Relaxed structures from a DFT study of atomic H adsorbed on Ru(10-15) precovered with 5.9 C2H5 per nm²

They can include metastable forms and reference structures, such as a clean host or a free molecule. Learned potentials proposed many of the starting structures, and made any amorphous part.

A slab (C16H40Ru80), relaxed in rev-vdW-DF2 with the first 40 atoms held:
136
Lattice="12.5651 0 0 -1.1695 10.7792 0 0 0 25" pbc="T T F"
Ru 6.883 0.747 6
Ru 6.591 3.442 6
Ru 6.299 6.136 6
Ru 6.006 8.831 6
Ru 0.308 0.034 6.134
Ru 0.016 2.728 6.134
Ru -0.276 5.423 6.134
Ru -0.569 8.118 6.134
Ru 4.544 1.856 6.803
Ru 4.252 4.551 6.803
Ru 3.96 7.246 6.803
Ru 3.667 9.941 6.803
Ru 10.535 1.143 6.937
Ru 10.242 3.838 6.937
Ru 9.95 6.533 6.937
Ru 9.657 9.227 6.937
Ru 2.498 0.271 7.607
Ru 2.205 2.966 7.607
Ru 1.913 5.661 7.607
Ru 1.621 8.355 7.607
Ru 8.196 2.252 7.741
Ru 7.903 4.947 7.741
Ru 7.611 7.642 7.741
Ru 7.318 10.337 7.741
Ru 0.159 1.381 8.411
Ru -0.134 4.075 8.411
Ru -0.426 6.77 8.411
Ru -0.718 9.465 8.411
Ru 6.149 0.667 8.544
Ru 5.857 3.362 8.544
Ru 5.564 6.057 8.544
Ru 5.272 8.752 8.544
Ru 10.385 2.49 9.214
Ru 10.092 5.185 9.214
Ru 9.8 7.88 9.214
Ru 9.508 10.574 9.214
Ru 3.81 1.777 9.348
Ru 3.518 4.471 9.348
Ru 3.225 7.166 9.348
Ru 2.933 9.861 9.348
Ru 8.358 0.912 10.008
Ru 8.043 3.601 10.014
Ru 7.756 6.297 10.011
Ru 7.46 8.986 10.01
Ru 1.775 0.186 10.118
Ru 1.472 2.884 10.108
Ru 1.188 5.584 10.124
Ru 0.883 8.274 10.108
Ru 5.995 2.024 10.776
Ru 5.696 4.703 10.802
Ru 5.405 7.41 10.798
Ru 5.122 10.084 10.785
Ru 11.38 6.702 10.918
Ru 11.092 9.38 10.937
Ru 11.976 1.292 10.951
Ru 11.682 3.995 10.961
Ru 3.631 3.109 11.624
Ru 3.029 8.502 11.607
Ru 3.937 0.41 11.655
Ru 9.637 2.426 11.692
Ru 9.347 5.107 11.691
Ru 3.361 5.812 11.658
Ru 9.064 7.805 11.709
Ru 8.76 10.485 11.696
Ru 1.588 1.506 12.313
Ru 1.316 4.229 12.306
Ru 0.974 6.902 12.323
Ru 0.682 9.606 12.33
Ru 6.981 6.225 12.444
Ru 7.575 0.804 12.454
Ru 7.279 3.537 12.519
Ru 6.706 8.866 12.459
Ru 12.213 0.022 13.131
Ru 11.929 2.644 13.142
Ru 11.342 8.018 13.142
Ru 11.667 5.278 13.182
Ru 5.236 1.909 13.291
Ru 4.967 4.708 13.34
Ru 4.491 10.077 13.267
Ru 4.667 7.36 13.35
H 7.903 0.841 14.291
H 9.644 5.042 14.345
C 6.84 0.478 14.637
C 8.001 3.643 14.56
H 10.27 0.183 14.723
H 2.304 1.89 14.709
H 10.668 1.863 14.727
H 8.681 2.785 14.691
H 3.73 3.888 14.725
H 1.489 8.719 14.689
C 11.153 0.848 14.789
H 8.137 5.833 14.763
H 2.077 7.06 14.816
H 6.352 1.468 14.921
C 4.247 2.893 14.906
H -0.065 3.147 14.947
H 5.687 7.026 14.945
H 8.573 7.908 14.898
C 3.66 8.594 14.871
H 3.511 9.741 14.856
C -0.402 4.24 15.007
C 8.721 4.915 14.951
C 5.381 5.918 15.093
C 10.748 7.767 15.148
H 7.138 3.474 15.227
H 1.676 4.857 15.239
C 2.25 8.086 15.18
H 6.386 5.533 15.322
C 3.137 1.976 15.431
H 10.909 6.695 15.366
H 3.501 0.955 15.623
H 11.238 4.207 15.609
C 9.358 8.191 15.619
H 4.99 3.064 15.704
H 11.547 8.315 15.686
H 4.32 8.462 15.741
C 0.732 4.883 15.806
H 9.286 9.277 15.753
H 6.552 9.64 15.807
H 9.024 4.931 16.019
H 0.509 5.935 16.035
C 6.024 10.592 15.976
C 11.923 0.693 16.099
H 3.433 5.934 16.133
H 0.139 1.46 16.208
H 11.257 10.495 16.166
C 4.502 5.813 16.341
H 2.051 8.092 16.268
H 2.723 2.372 16.378
H 7.846 0.463 16.584
H 9.108 7.721 16.589
H 5.117 10.386 16.562
H 0.897 4.36 16.767
H 4.636 4.835 16.826
H 11.251 0.774 16.974
H 4.783 6.578 17.086

A slab (C16H40Ru80), relaxed in rev-vdW-DF2 with the first 40 atoms held:
136
Lattice="12.5651 0 0 -1.1695 10.7792 0 0 0 25" pbc="T T F"
Ru 6.883 0.747 6
Ru 6.591 3.442 6
Ru 6.299 6.136 6
Ru 6.006 8.831 6
Ru 0.308 0.034 6.134
Ru 0.016 2.728 6.134
Ru -0.276 5.423 6.134
Ru -0.569 8.118 6.134
Ru 4.544 1.856 6.803
Ru 4.252 4.551 6.803
Ru 3.96 7.246 6.803
Ru 3.667 9.941 6.803
Ru 10.535 1.143 6.937
Ru 10.242 3.838 6.937
Ru 9.95 6.533 6.937
Ru 9.657 9.227 6.937
Ru 2.498 0.271 7.607
Ru 2.205 2.966 7.607
Ru 1.913 5.661 7.607
Ru 1.621 8.355 7.607
Ru 8.196 2.252 7.741
Ru 7.903 4.947 7.741
Ru 7.611 7.642 7.741
Ru 7.318 10.337 7.741
Ru 0.159 1.381 8.411
Ru -0.134 4.075 8.411
Ru -0.426 6.77 8.411
Ru -0.718 9.465 8.411
Ru 6.149 0.667 8.544
Ru 5.857 3.362 8.544
Ru 5.564 6.057 8.544
Ru 5.272 8.752 8.544
Ru 10.385 2.49 9.214
Ru 10.092 5.185 9.214
Ru 9.8 7.88 9.214
Ru 9.508 10.574 9.214
Ru 3.81 1.777 9.348
Ru 3.518 4.471 9.348
Ru 3.225 7.166 9.348
Ru 2.933 9.861 9.348
Ru 8.36 0.907 10.004
Ru 8.042 3.583 10.022
Ru 7.76 6.304 10.012
Ru 7.457 8.985 10.01
Ru 1.775 0.19 10.121
Ru 1.477 2.879 10.105
Ru 1.19 5.585 10.111
Ru 0.877 8.278 10.107
Ru 5.986 2.002 10.761
Ru 5.695 4.694 10.795
Ru 5.396 7.42 10.803
Ru 5.126 10.081 10.79
Ru 11.989 1.296 10.941
Ru 11.69 4.013 10.95
Ru 11.379 6.702 10.926
Ru 11.089 9.38 10.925
Ru 3.645 3.117 11.617
Ru 3.362 5.846 11.649
Ru 3.024 8.508 11.597
Ru 3.931 0.422 11.667
Ru 9.654 2.397 11.702
Ru 9.331 5.084 11.727
Ru 9.074 7.82 11.701
Ru 8.768 10.479 11.709
Ru 1.574 1.519 12.322
Ru 1.334 4.238 12.301
Ru 0.991 6.907 12.317
Ru 0.662 9.62 12.337
Ru 7.591 0.812 12.454
Ru 7.281 3.574 12.485
Ru 6.954 6.204 12.457
Ru 6.693 8.871 12.47
Ru 11.91 2.683 13.094
Ru 12.206 0.025 13.15
Ru 11.717 5.284 13.163
Ru 11.364 7.99 13.156
Ru 5.267 1.935 13.289
Ru 4.95 4.658 13.324
Ru 4.495 10.088 13.282
Ru 4.668 7.334 13.396
H 9.401 5.049 13.765
C 8.303 4.762 13.969
H 7.871 5.781 14.242
H 7.924 0.92 14.272
H 3.07 2.265 14.498
C 6.844 0.567 14.61
H 3.577 3.9 14.638
H 1.579 8.467 14.629
C 3.984 2.843 14.752
H 3.488 9.737 14.826
H 6.371 1.585 14.875
C 3.736 8.6 14.91
H 11.808 3.055 15.045
C 11.919 4.192 15.011
H 5.798 5.092 14.96
C 11.523 0.335 15.124
H 8.949 3.026 15.111
C 5.292 6.127 15.133
H 2.302 6.937 15.132
H 10.789 1.158 15.188
C 11.004 7.711 15.21
H 8.888 8.317 15.156
C 8.35 3.936 15.267
C 2.361 8.027 15.272
H 9.784 10.187 15.303
H 1.501 4.145 15.37
H 6.21 6.706 15.355
H 10.992 4.517 15.52
H 11.517 8.63 15.549
H 7.343 3.625 15.582
H 9.16 6.638 15.637
H 11.591 6.866 15.604
C 9.566 7.655 15.719
H 4.421 8.573 15.769
H 6.563 9.777 15.83
C 0.585 4.512 15.858
H 0.599 1.482 16.011
H 0.7 5.597 16.004
H -0.305 10.516 16.036
C 6.021 10.724 15.972
C 0.09 0.514 16.135
H 8.799 4.506 16.101
C 4.394 2.588 16.201
H 3.501 5.466 16.237
H 2.099 8.245 16.325
H 4.5 1.507 16.383
C 4.465 5.964 16.41
H 5.346 3.069 16.473
H 7.829 0.618 16.57
H 5.111 10.518 16.554
H 9.511 7.943 16.786
H 3.627 2.96 16.905
H 0.524 4.047 16.86
H 4.253 6.935 16.878
H 12.274 0.465 17.173
H 5.018 5.367 17.155

A slab (C16H40Ru80), relaxed in rev-vdW-DF2 with the first 40 atoms held:
136
Lattice="12.5651 0 0 -1.1695 10.7792 0 0 0 25" pbc="T T F"
Ru 6.883 0.747 6
Ru 6.591 3.442 6
Ru 6.299 6.136 6
Ru 6.006 8.831 6
Ru 0.308 0.034 6.134
Ru 0.016 2.728 6.134
Ru -0.276 5.423 6.134
Ru -0.569 8.118 6.134
Ru 4.544 1.856 6.803
Ru 4.252 4.551 6.803
Ru 3.96 7.246 6.803
Ru 3.667 9.941 6.803
Ru 10.535 1.143 6.937
Ru 10.242 3.838 6.937
Ru 9.95 6.533 6.937
Ru 9.657 9.227 6.937
Ru 2.498 0.271 7.607
Ru 2.205 2.966 7.607
Ru 1.913 5.661 7.607
Ru 1.621 8.355 7.607
Ru 8.196 2.252 7.741
Ru 7.903 4.947 7.741
Ru 7.611 7.642 7.741
Ru 7.318 10.337 7.741
Ru 0.159 1.381 8.411
Ru -0.134 4.075 8.411
Ru -0.426 6.77 8.411
Ru -0.718 9.465 8.411
Ru 6.149 0.667 8.544
Ru 5.857 3.362 8.544
Ru 5.564 6.057 8.544
Ru 5.272 8.752 8.544
Ru 10.385 2.49 9.214
Ru 10.092 5.185 9.214
Ru 9.8 7.88 9.214
Ru 9.508 10.574 9.214
Ru 3.81 1.777 9.348
Ru 3.518 4.471 9.348
Ru 3.225 7.166 9.348
Ru 2.933 9.861 9.348
Ru 8.343 0.911 10.014
Ru 8.051 3.597 10.012
Ru 7.75 6.301 10.005
Ru 7.462 8.988 10.014
Ru 1.776 0.2 10.125
Ru 1.481 2.896 10.124
Ru 1.174 5.585 10.126
Ru 0.889 8.277 10.123
Ru 5.402 7.412 10.744
Ru 6.004 2.016 10.807
Ru 5.703 4.726 10.779
Ru 5.113 10.096 10.804
Ru 11.981 1.271 10.933
Ru 11.689 4.018 10.906
Ru 11.076 9.381 10.938
Ru 11.389 6.688 10.951
Ru 3.937 0.42 11.642
Ru 3.645 3.125 11.609
Ru 3.047 8.485 11.621
Ru 9.634 2.411 11.711
Ru 9.357 5.104 11.686
Ru 3.36 5.818 11.659
Ru 9.037 7.788 11.696
Ru 8.743 10.488 11.713
Ru 1.272 4.256 12.324
Ru 1.005 6.906 12.324
Ru 0.718 9.593 12.303
Ru 7.585 0.809 12.448
Ru 1.553 1.561 12.363
Ru 7.257 3.56 12.492
Ru 7.013 6.173 12.528
Ru 6.652 8.865 12.461
Ru 11.791 2.714 13.052
Ru 11.09 10.719 13.134
Ru 11.284 8.023 13.159
Ru 5.293 1.934 13.299
Ru 4.93 4.662 13.298
Ru 11.679 5.314 13.329
Ru 4.73 7.287 13.293
Ru 4.472 10.063 13.319
C 7.905 5.208 14.249
H 8.99 5.43 14.236
H 8.848 9.995 14.222
H 1.846 1.553 14.276
H 7.9 4.053 14.313
H 9.781 8.583 14.445
H 1.56 9.865 14.446
C 1.178 0.651 14.57
H 3.855 2.269 14.632
C 9.863 9.718 14.575
H 3.086 3.801 14.675
H 8.436 0.705 14.788
H 11.25 2.694 14.829
C 4.103 3.376 14.811
H 1.946 7.43 14.798
H 6.195 1.679 14.93
H -0.48 7.86 14.858
C 6.254 0.516 14.991
C 11.527 3.831 14.985
C 11.788 6.741 15.011
C 3.977 8.151 15.062
H 3.656 9.227 15.076
C 0.956 10.416 15.203
H 0.547 1.131 15.335
H 10.552 4.146 15.397
H 0.207 6.409 15.379
C 7.683 0.316 15.505
C 2.764 7.345 15.533
H 1.033 3.553 15.628
H 6.192 5.559 15.575
C 7.281 5.715 15.552
H 2.993 6.274 15.638
H 7.445 6.8 15.646
H 6.734 10.026 15.654
H 5.524 0.282 15.787
H 9.745 6.951 15.796
H 4.822 8.088 15.775
H 0.411 9.663 15.79
H 2.863 0.123 15.871
C 0.055 3.818 16.057
C 10.758 6.704 16.141
C 10.018 10.061 16.051
H 11.033 0.363 16.207
C 4.587 3.55 16.252
H 5.647 3.288 16.384
H 7.719 5.221 16.441
H 7.851 0.844 16.463
H 0.165 4.797 16.544
H 2.388 7.715 16.506
H 11.01 9.81 16.452
H 4.464 4.591 16.585
H 10.709 5.713 16.613
H 9.271 9.532 16.671
H 3.999 2.917 16.941
H -0.169 3.087 16.855
H 11.018 7.422 16.938

A slab (C16H40Ru80), relaxed in rev-vdW-DF2 with the first 40 atoms held:
136
Lattice="12.5651 0 0 -1.1695 10.7792 0 0 0 25" pbc="T T F"
Ru 6.883 0.747 6
Ru 6.591 3.442 6
Ru 6.299 6.136 6
Ru 6.006 8.831 6
Ru 0.308 0.034 6.134
Ru 0.016 2.728 6.134
Ru -0.276 5.423 6.134
Ru -0.569 8.118 6.134
Ru 4.544 1.856 6.803
Ru 4.252 4.551 6.803
Ru 3.96 7.246 6.803
Ru 3.667 9.941 6.803
Ru 10.535 1.143 6.937
Ru 10.242 3.838 6.937
Ru 9.95 6.533 6.937
Ru 9.657 9.227 6.937
Ru 2.498 0.271 7.607
Ru 2.205 2.966 7.607
Ru 1.913 5.661 7.607
Ru 1.621 8.355 7.607
Ru 8.196 2.252 7.741
Ru 7.903 4.947 7.741
Ru 7.611 7.642 7.741
Ru 7.318 10.337 7.741
Ru 0.159 1.381 8.411
Ru -0.134 4.075 8.411
Ru -0.426 6.77 8.411
Ru -0.718 9.465 8.411
Ru 6.149 0.667 8.544
Ru 5.857 3.362 8.544
Ru 5.564 6.057 8.544
Ru 5.272 8.752 8.544
Ru 10.385 2.49 9.214
Ru 10.092 5.185 9.214
Ru 9.8 7.88 9.214
Ru 9.508 10.574 9.214
Ru 3.81 1.777 9.348
Ru 3.518 4.471 9.348
Ru 3.225 7.166 9.348
Ru 2.933 9.861 9.348
Ru 8.343 0.912 10.012
Ru 8.051 3.597 10.013
Ru 7.751 6.301 10.006
Ru 7.463 8.986 10.013
Ru 1.776 0.2 10.125
Ru 1.48 2.894 10.127
Ru 1.172 5.584 10.126
Ru 0.889 8.276 10.122
Ru 5.402 7.415 10.749
Ru 6.005 2.013 10.808
Ru 5.707 4.722 10.787
Ru 5.115 10.097 10.803
Ru 11.982 1.27 10.93
Ru 11.69 4.022 10.905
Ru 11.387 6.688 10.949
Ru 11.076 9.38 10.938
Ru 3.94 0.426 11.65
Ru 3.64 3.117 11.613
Ru 3.352 5.82 11.64
Ru 3.045 8.485 11.619
Ru 9.631 2.411 11.717
Ru 9.358 5.103 11.686
Ru 9.043 7.789 11.693
Ru 8.737 10.487 11.714
Ru 1.279 4.257 12.323
Ru 1.005 6.902 12.321
Ru 0.717 9.591 12.303
Ru 1.553 1.557 12.364
Ru 7.599 0.806 12.452
Ru 7.268 3.549 12.492
Ru 7.003 6.168 12.523
Ru 6.661 8.863 12.457
Ru 11.782 2.712 13.047
Ru 11.085 10.714 13.133
Ru 11.284 8.021 13.162
Ru 5.266 1.913 13.331
Ru 4.957 4.669 13.263
Ru 11.689 5.313 13.334
Ru 4.732 7.277 13.288
Ru 4.467 10.072 13.313
H 8.983 5.434 14.24
H 8.856 9.962 14.218
H 1.83 1.532 14.276
C 7.894 5.236 14.268
H 7.858 4.088 14.359
H 9.789 8.553 14.44
H 1.539 9.826 14.434
C 1.17 0.627 14.573
C 9.871 9.69 14.571
H 8.463 0.709 14.726
H 3.689 4.204 14.667
H 3.414 2.524 14.791
H 11.353 2.697 14.847
C 4.271 3.222 14.848
H 2.032 7.314 14.835
H -0.463 7.866 14.848
H 6.19 1.623 14.938
C 6.29 0.468 14.989
C 11.617 3.839 14.99
C 11.823 6.743 15.009
C 4.01 8.197 15.045
H 3.611 9.248 15.016
C 0.954 10.392 15.196
H 0.544 1.103 15.344
H 10.656 4.136 15.448
H 0.251 6.428 15.365
C 7.736 0.303 15.462
H 1.162 3.636 15.527
H 6.207 5.673 15.613
C 7.298 5.809 15.56
H 7.479 6.895 15.599
C 2.851 7.344 15.571
H 6.815 10.018 15.605
H 2.881 0.101 15.842
H 5.592 0.206 15.806
H 3.157 6.305 15.762
H 9.788 6.916 15.825
H 4.86 8.218 15.751
H 0.417 9.649 15.803
C 0.194 3.844 16.01
C 10.023 10.029 16.049
H 11.027 0.328 16.208
C 10.811 6.696 16.156
C 4.866 3.251 16.26
H 5.919 3.565 16.278
H 7.919 0.837 16.414
H 11.018 9.786 16.448
H 0.283 4.814 16.52
H 7.75 5.351 16.461
H 2.447 7.759 16.516
H 10.794 5.708 16.638
H 4.813 2.253 16.721
H 9.282 9.491 16.668
H 0.041 3.083 16.796
H 4.308 3.944 16.912
H 11.069 7.426 16.942

A slab (C16H41Ru80), relaxed in rev-vdW-DF2 with the first 40 atoms held:
137
Lattice="12.5651 0 0 -1.1695 10.7792 0 0 0 25" pbc="T T F"
Ru 6.883 0.747 6
Ru 6.591 3.442 6
Ru 6.299 6.136 6
Ru 6.006 8.831 6
Ru 0.308 0.034 6.134
Ru 0.016 2.728 6.134
Ru -0.276 5.423 6.134
Ru -0.569 8.118 6.134
Ru 4.544 1.856 6.803
Ru 4.252 4.551 6.803
Ru 3.96 7.246 6.803
Ru 3.667 9.941 6.803
Ru 10.535 1.143 6.937
Ru 10.242 3.838 6.937
Ru 9.95 6.533 6.937
Ru 9.657 9.227 6.937
Ru 2.498 0.271 7.607
Ru 2.205 2.966 7.607
Ru 1.913 5.661 7.607
Ru 1.621 8.355 7.607
Ru 8.196 2.252 7.741
Ru 7.903 4.947 7.741
Ru 7.611 7.642 7.741
Ru 7.318 10.337 7.741
Ru 0.159 1.381 8.411
Ru -0.134 4.075 8.411
Ru -0.426 6.77 8.411
Ru -0.718 9.465 8.411
Ru 6.149 0.667 8.544
Ru 5.857 3.362 8.544
Ru 5.564 6.057 8.544
Ru 5.272 8.752 8.544
Ru 10.385 2.49 9.214
Ru 10.092 5.185 9.214
Ru 9.8 7.88 9.214
Ru 9.508 10.574 9.214
Ru 3.81 1.777 9.348
Ru 3.518 4.471 9.348
Ru 3.225 7.166 9.348
Ru 2.933 9.861 9.348
Ru 8.339 0.895 10.021
Ru 8.055 3.607 10.004
Ru 7.755 6.292 10.013
Ru 7.473 8.992 10.014
Ru 1.769 0.185 10.112
Ru 1.475 2.893 10.117
Ru 1.168 5.586 10.11
Ru 0.887 8.265 10.117
Ru 5.986 1.995 10.791
Ru 5.706 4.73 10.778
Ru 5.423 7.389 10.772
Ru 5.114 10.082 10.774
Ru 11.983 1.317 10.947
Ru 11.672 4.015 10.924
Ru 11.386 6.681 10.929
Ru 11.11 9.374 10.947
Ru 3.945 0.424 11.604
Ru 3.64 3.135 11.625
Ru 3.332 5.816 11.608
Ru 3.065 8.518 11.626
Ru 9.624 2.393 11.728
Ru 9.366 5.12 11.7
Ru 9.056 7.795 11.718
Ru 8.76 10.482 11.714
Ru 1.617 1.541 12.307
Ru 1.275 4.208 12.33
Ru 0.701 9.624 12.317
Ru 7.25 3.499 12.443
Ru 0.986 6.918 12.423
Ru 6.725 8.911 12.442
Ru 7.59 0.865 12.487
Ru 6.973 6.213 12.465
Ru 11.026 10.768 13.096
Ru 11.997 2.595 13.159
Ru 11.612 5.289 13.15
Ru 11.322 8.123 13.152
Ru 5.224 1.969 13.32
Ru 5.009 4.582 13.286
Ru 4.737 7.415 13.288
Ru 4.382 9.998 13.317
H 9.67 2.391 13.771
C 8.573 2.087 13.961
H 8.116 3.106 14.209
H 2.823 7.482 14.234
H 4.921 6.003 14.357
C 1.771 7.122 14.423
H 3.762 1.318 14.484
H 2.31 10.422 14.494
C 4.315 0.341 14.734
H 7.498 8.671 14.728
H 2.327 5.061 14.844
H 8.839 5.751 14.857
H 1.288 7.984 14.919
C 12.228 1.546 15.013
H 5.921 2.505 15.044
C 5.323 8.504 15.018
C 10.439 8.541 15.03
H 9.784 9.432 15
H 5.205 9.661 14.993
H 12.267 0.405 15.05
C 5.579 3.613 15.098
C 10.915 5.077 15.118
H 9.754 7.682 15.131
H 9.218 0.394 15.163
C 8.608 1.302 15.282
C 1.844 5.918 15.346
H 1.802 1.696 15.382
H 6.536 4.079 15.393
H 11.455 5.989 15.442
H 11.272 1.771 15.522
C 9.456 5.153 15.549
C 6.766 8.318 15.487
H 7.6 0.987 15.587
H 9.007 4.152 15.602
H 11.419 4.221 15.597
H 0.854 5.585 15.686
H 6.986 7.254 15.66
H 4.605 8.206 15.805
C 0.857 2.007 15.851
H 0.885 3.103 15.945
H 3.564 3.353 15.937
H 9.04 1.904 16.104
H -0.478 9.497 16.118
C 4.633 0.295 16.228
C 4.553 3.739 16.223
C 11.415 8.628 16.201
H 2.44 6.148 16.25
H -0.509 7.737 16.286
H 6.978 8.879 16.417
H 5.576 0.799 16.49
H 4.425 4.795 16.499
H 9.363 5.597 16.557
H 3.539 10.034 16.576
H 3.831 0.775 16.815
H 0.825 1.582 16.873
H 4.878 3.195 17.127
H 10.869 8.721 17.159

A slab (C16H41Ru80), relaxed in rev-vdW-DF2 with the first 40 atoms held:
137
Lattice="12.5651 0 0 -1.1695 10.7792 0 0 0 25" pbc="T T F"
Ru 6.883 0.747 6
Ru 6.591 3.442 6
Ru 6.299 6.136 6
Ru 6.006 8.831 6
Ru 0.308 0.034 6.134
Ru 0.016 2.728 6.134
Ru -0.276 5.423 6.134
Ru -0.569 8.118 6.134
Ru 4.544 1.856 6.803
Ru 4.252 4.551 6.803
Ru 3.96 7.246 6.803
Ru 3.667 9.941 6.803
Ru 10.535 1.143 6.937
Ru 10.242 3.838 6.937
Ru 9.95 6.533 6.937
Ru 9.657 9.227 6.937
Ru 2.498 0.271 7.607
Ru 2.205 2.966 7.607
Ru 1.913 5.661 7.607
Ru 1.621 8.355 7.607
Ru 8.196 2.252 7.741
Ru 7.903 4.947 7.741
Ru 7.611 7.642 7.741
Ru 7.318 10.337 7.741
Ru 0.159 1.381 8.411
Ru -0.134 4.075 8.411
Ru -0.426 6.77 8.411
Ru -0.718 9.465 8.411
Ru 6.149 0.667 8.544
Ru 5.857 3.362 8.544
Ru 5.564 6.057 8.544
Ru 5.272 8.752 8.544
Ru 10.385 2.49 9.214
Ru 10.092 5.185 9.214
Ru 9.8 7.88 9.214
Ru 9.508 10.574 9.214
Ru 3.81 1.777 9.348
Ru 3.518 4.471 9.348
Ru 3.225 7.166 9.348
Ru 2.933 9.861 9.348
Ru 8.333 0.898 10.021
Ru 8.054 3.606 10.003
Ru 7.753 6.294 10.004
Ru 7.48 8.994 10.013
Ru 1.771 0.188 10.118
Ru 1.473 2.887 10.122
Ru 1.172 5.573 10.091
Ru 0.897 8.256 10.118
Ru 5.99 1.997 10.797
Ru 5.703 4.731 10.781
Ru 5.428 7.388 10.776
Ru 5.111 10.094 10.773
Ru 11.678 4.013 10.914
Ru 11.406 6.686 10.943
Ru 11.979 1.298 10.964
Ru 11.09 9.386 10.955
Ru 3.938 0.429 11.615
Ru 3.639 3.139 11.623
Ru 3.318 5.822 11.618
Ru 3.053 8.514 11.644
Ru 9.633 2.394 11.716
Ru 9.362 5.126 11.699
Ru 9.058 7.792 11.702
Ru 8.758 10.496 11.691
Ru 1.605 1.546 12.312
Ru 1.269 4.215 12.33
Ru 0.714 9.621 12.296
Ru 7.245 3.507 12.449
Ru 0.971 6.934 12.41
Ru 7.593 0.893 12.489
Ru 7.003 6.196 12.458
Ru 6.705 8.903 12.468
Ru 11.605 5.28 13.138
Ru 11.991 2.608 13.176
Ru 4.749 7.432 13.248
Ru 11.306 8.079 13.153
Ru 11.05 10.741 13.162
Ru 5.221 1.982 13.32
Ru 4.996 4.599 13.277
Ru 4.364 10.004 13.304
H 9.675 2.369 13.773
C 8.575 2.101 13.984
H 8.144 3.133 14.22
H 4.852 6.022 14.331
H 6.944 8.944 14.359
H 9.637 10.056 14.438
C 0.92 7.602 14.459
H 9.181 8.421 14.537
H 3.809 1.323 14.577
H 1.359 8.615 14.553
C 5.847 8.645 14.646
H 2.309 10.44 14.552
C 10.095 9.03 14.669
C 4.341 0.326 14.764
H 8.626 5.07 14.794
H -0.135 7.721 14.861
H 5.419 9.696 14.885
H 0.157 0.504 15
C -0.174 1.601 15.018
H 5.849 2.552 15.077
C 5.536 3.666 15.11
C 10.793 4.946 15.059
H 9.15 0.405 15.23
H 2.729 6.647 15.176
C 8.605 1.356 15.328
H 1.895 2.205 15.32
H 10.858 3.87 15.301
H 1.3 5.623 15.343
H 6.488 4.112 15.446
C 9.415 5.474 15.449
H 9.351 6.566 15.363
C 1.655 6.662 15.422
H 11.435 1.591 15.574
H 7.588 1.121 15.672
H 11.589 5.445 15.652
C 0.928 2.278 15.838
H 3.438 3.636 15.761
H 6.623 7.065 15.923
H 0.718 3.348 15.988
C 6.036 7.989 16.025
H 9.098 1.959 16.113
C 10.598 8.996 16.113
C 4.742 0.216 16.235
C 4.441 3.845 16.162
H -0.996 9.5 16.237
H 5.661 0.77 16.478
H 4.435 4.884 16.523
H 9.165 5.2 16.493
H 1.54 6.992 16.472
H 5.062 7.722 16.462
H 10.727 7.957 16.457
H 3.738 9.943 16.514
H 6.559 8.659 16.731
H 1.034 1.814 16.837
H 9.883 9.48 16.803
H 3.943 0.604 16.892
H 4.596 3.187 17.036
